Relaxed structures: β-Al0.5In0.5GaO3/β-In0.5Ga1.5O3 on β-Al0.5In0.5GaO3(−201)

Each layer is strained to the substrate's lattice, and an alloy is one ordered cell. In a superlattice, the layers' middles were held while the interfaces relaxed.

Bulk beta-In0.5Ga1.5O3, strained in its (-201) plane (In0.5Ga1.5O3), relaxed in r2SCAN:
{"group": "P2/m", "cell": {"a": 5.949, "b": 3.1, "c": 12.588, "beta": 103.41}, "sites": [["Ga", "2m", 0.2983, 0, 0.5885], ["Ga", "2n", 0.1527, 0.5, 0.3511], ["Ga", "2n", 0.1989, 0.5, 0.9029], ["In", "2m", 0.3387, 0, 0.1609], ["O", "2m", 0.0503, 0, 0.6544], ["O", "2m", 0.2309, 0, 0.9854], ["O", "2m", 0.3877, 0, 0.3389], ["O", "2n", 0.0984, 0.5, 0.1838], ["O", "2n", 0.2603, 0.5, 0.5073], ["O", "2n", 0.4228, 0.5, 0.8276]]}

A superlattice of the two layers (6 Al, 30 Ga, 12 In and 72 O atoms), relaxed in r2SCAN:
120
Lattice="15.1189 0 0 0 3.1 0 5.904 0 28.6619" pbc="T T T"
O 13.498 0 0.902
O 11.184 1.55 0.996
O 3.223 0 1.072
O 5.827 1.55 1.155
O 8.353 0 1.347
O 0.812 1.55 1.252
Ga 15.116 0 1.817
Ga 7.48 1.55 1.862
Ga 3.484 0 2.94
Ga 11.167 1.55 2.851
O 10.301 0 3.383
O 2.653 1.55 3.501
O 12.827 1.55 3.564
O 15.449 0 3.675
O 7.441 1.55 3.715
O 5.12 0 3.819
In 8.591 0 4.719
Al 1.274 1.55 4.719
In 13.557 0 4.752
Al 5.765 1.55 4.754
O 1.919 0 5.657
O 6.699 0 5.804
O 14.719 1.55 5.754
O 9.331 1.55 5.892
O 4.382 1.55 5.966
O 11.861 0 6.087
Ga 3.559 0 6.536
Ga 10.987 1.55 6.6
Ga 14.686 1.55 7.606
Ga 6.995 0 7.67
O 13.812 0 8.119
O 6.172 1.55 8.24
O 16.342 1.55 8.315
O 3.855 0 8.403
O 8.634 0 8.549
O 10.954 1.55 8.453
In 1.963 0 9.488
In 12.115 0 9.454
Al 4.789 1.55 9.453
Al 9.28 1.55 9.488
O 5.434 0 10.388
O 10.224 0 10.531
O 3.113 1.55 10.491
O 12.846 1.55 10.643
O 7.901 1.55 10.706
O 15.372 0 10.824
Ga 7.07 0 11.266
Ga 14.506 1.55 11.355
Ga 3.074 1.55 12.345
Ga 10.556 0 12.389
O 17.32 0 12.86
O 9.742 1.55 12.955
O 7.331 0 13.135
O 4.727 1.55 13.052
O 14.489 1.55 13.21
O 12.175 0 13.304
In 5.446 0 14.241
In 15.644 0 14.223
Ga 8.301 1.55 14.21
Al 12.81 1.55 14.244
O 8.958 0 15.212
O 13.739 0 15.295
O 6.549 1.55 15.279
O 16.365 1.55 15.411
O 11.43 1.55 15.472
O 3.753 0 15.578
Ga 10.61 0 16.053
Ga 18.025 1.55 16.128
Ga 6.564 1.55 17.127
Ga 14.025 0 17.156
O 5.709 0 17.661
O 13.222 1.55 17.74
O 8.217 1.55 17.837
O 10.825 0 17.924
O 15.661 0 18.034
O 18.061 1.55 17.977
In 4.05 0 19.023
In 8.925 0 19.027
Ga 11.78 1.55 19.007
Ga 16.304 1.55 19.042
O 12.423 0 20.011
O 17.27 0 20.117
O 10.023 1.55 20.075
O 4.749 1.55 20.228
O 14.867 1.55 20.314
O 7.253 0 20.392
Ga 14.056 0 20.889
Ga 6.406 1.55 20.943
Ga 10.052 1.55 21.925
Ga 17.521 0 21.98
O 9.204 0 22.477
O 11.709 1.55 22.641
O 16.71 1.55 22.554
O 14.307 0 22.751
O 6.435 1.55 22.794
O 19.154 0 22.857
In 7.533 0 23.842
In 12.408 0 23.845
Ga 15.272 1.55 23.827
Ga 19.797 1.55 23.862
O 15.916 0 24.835
O 5.633 0 24.945
O 13.516 1.55 24.892
O 8.24 1.55 25.032
O 18.355 1.55 25.128
O 10.749 0 25.208
Ga 17.552 0 25.713
Ga 9.894 1.55 25.742
Ga 13.552 1.55 26.74
Ga 5.848 0 26.815
O 12.704 0 27.291
O 20.147 1.55 27.396
O 15.212 1.55 27.457
O 17.838 0 27.573
O 9.909 1.55 27.59
O 7.5 0 27.657
In 11.012 0 28.628
In 15.932 0 28.646
Al 18.767 1.55 28.624
Ga 8.156 1.55 28.659
